Relaxed structures: Fm-3m BaTe(100) on P63mc ZnO(10-10)

2 cells of BaTe(100) on 3 of ZnO(10-10), with [011] along [0001]; the film is strained by +4.8% and −2.3% in the plane and −0.1% along its normal. The learned potential PET-MAD placed the film on the substrate, for up to three pairs of terminations. DFT then relaxed up to 6 Å on each side of the interface, with the rest of the substrate held and the rest of the film rigid, and the same atoms of each slab alone.

The interface (12 Ba, 48 O, 12 Te and 48 Zn atoms), relaxed in r2SCAN+rVV10:
120
Lattice="0 5.2019 0 -9.6961 0 0 0 0 53.76" pbc="T T F"
O -8.083 3.217 6.674
O -4.851 3.217 6.674
O -1.619 3.217 6.674
Zn -8.087 5.027 6.998
Zn -4.855 5.027 6.998
Zn -1.623 5.027 6.998
Zn -6.467 2.608 7.476
Zn -3.235 2.608 7.476
Zn -0.003 2.608 7.476
O -6.471 0.644 7.603
O -3.239 0.644 7.603
O -0.007 0.644 7.603
O -6.465 3.235 9.432
O -3.233 3.235 9.432
O -0.001 3.235 9.432
Zn -6.465 5.194 9.505
Zn -3.233 5.194 9.505
Zn -0.001 5.194 9.505
O -8.081 0.644 10.382
O -4.849 0.644 10.382
O -1.617 0.644 10.382
Zn -8.081 2.624 10.35
Zn -4.849 2.624 10.35
Zn -1.617 2.624 10.35
Zn -8.08 0.002 12.236
Zn -4.848 0.002 12.236
Zn -1.616 0.002 12.236
O -8.08 3.228 12.236
O -4.848 3.228 12.236
O -1.616 3.228 12.236
O -6.464 0.627 13.169
O -3.232 0.627 13.169
O 0 0.627 13.169
Zn -6.464 2.603 13.169
Zn -3.232 2.603 13.169
Zn 0 2.603 13.169
Zn -6.464 0.002 15.035
Zn -3.232 0.002 15.035
Zn 0 0.002 15.035
O -6.464 3.228 15.035
O -3.232 3.228 15.035
O 0 3.228 15.035
O -8.08 0.627 15.968
O -4.848 0.627 15.968
O -1.616 0.627 15.968
Zn -8.08 2.603 15.968
Zn -4.848 2.603 15.968
Zn -1.616 2.603 15.968
Zn -8.08 0.002 17.834
Zn -4.848 0.002 17.834
Zn -1.616 0.002 17.834
O -8.08 3.228 17.834
O -4.848 3.228 17.834
O -1.616 3.228 17.834
O -6.464 0.627 18.767
O -3.232 0.627 18.767
O 0 0.627 18.767
Zn -6.464 2.603 18.767
Zn -3.232 2.603 18.767
Zn 0 2.603 18.767
Zn -6.464 0.002 20.633
Zn -3.232 0.002 20.633
Zn 0 0.002 20.633
O -6.464 3.228 20.633
O -3.232 3.228 20.633
O 0 3.228 20.633
O -8.08 0.627 21.566
O -4.848 0.627 21.566
O -1.616 0.627 21.566
Zn -8.08 2.603 21.566
Zn -4.848 2.603 21.566
Zn -1.616 2.603 21.566
Zn -8.097 0 23.422
Zn -4.832 0 23.421
Zn -1.618 0.005 23.447
O -8.053 3.229 23.432
O -4.874 3.228 23.434
O -1.619 3.228 23.425
O -6.464 0.63 24.304
Zn -9.676 2.589 24.298
Zn -3.254 2.59 24.308
O -3.234 0.621 24.381
O -0.001 0.622 24.379
Zn -6.465 2.596 24.408
Zn -6.463 5.179 26.135
O -9.679 3.241 26.163
O -3.249 3.236 26.179
Zn -9.636 0.014 26.286
Zn -3.3 0.012 26.285
O -6.466 3.196 26.309
Zn -1.61 2.51 26.838
O -8.006 0.606 27.148
O -1.62 0.629 27.141
O -4.925 0.601 27.157
Zn -4.809 2.549 27.189
Zn -8.127 2.553 27.18
Ba -6.498 0.315 29.365
Ba -1.667 0.329 29.668
Te -8.957 2.967 29.667
Te -4.065 2.966 29.695
Te -6.512 0.322 33.086
Ba -8.906 2.921 33.148
Te -1.662 0.323 33.166
Ba -4.116 2.921 33.157
Ba -6.512 0.322 36.629
Ba -1.664 0.322 36.629
Te -8.936 2.923 36.629
Te -4.088 2.923 36.629
Te -6.512 0.322 40.135
Te -1.664 0.322 40.135
Ba -8.936 2.923 40.135
Ba -4.088 2.923 40.135
Ba -6.505 0.327 43.647
Ba -1.657 0.327 43.647
Te -8.934 2.928 43.625
Te -4.086 2.928 43.625
Ba -8.929 2.925 47.031
Ba -4.081 2.925 47.031
Te -6.508 0.326 47.111
Te -1.66 0.326 47.111

The strained slab of Fm-3m BaTe(100) alone (12 Ba and 12 Te atoms), relaxed in r2SCAN+rVV10:
24
Lattice="0 5.2019 0 -9.6961 0 0 0 0 30.72" pbc="T T F"
Te -8.942 2.92 6.63
Te -4.093 2.921 6.63
Ba -6.515 0.319 6.709
Ba -1.667 0.322 6.709
Te -6.519 0.319 10.117
Te -1.672 0.32 10.116
Ba -8.941 2.918 10.095
Ba -4.093 2.921 10.095
Ba -6.52 0.315 13.608
Ba -1.672 0.315 13.608
Te -8.944 2.916 13.608
Te -4.096 2.916 13.608
Te -6.52 0.315 17.114
Te -1.672 0.315 17.114
Ba -8.944 2.916 17.114
Ba -4.096 2.916 17.114
Ba -6.513 0.32 20.626
Ba -1.664 0.32 20.626
Te -8.942 2.921 20.604
Te -4.094 2.921 20.604
Ba -8.937 2.918 24.011
Ba -4.089 2.918 24.011
Te -6.515 0.319 24.09
Te -1.667 0.319 24.09
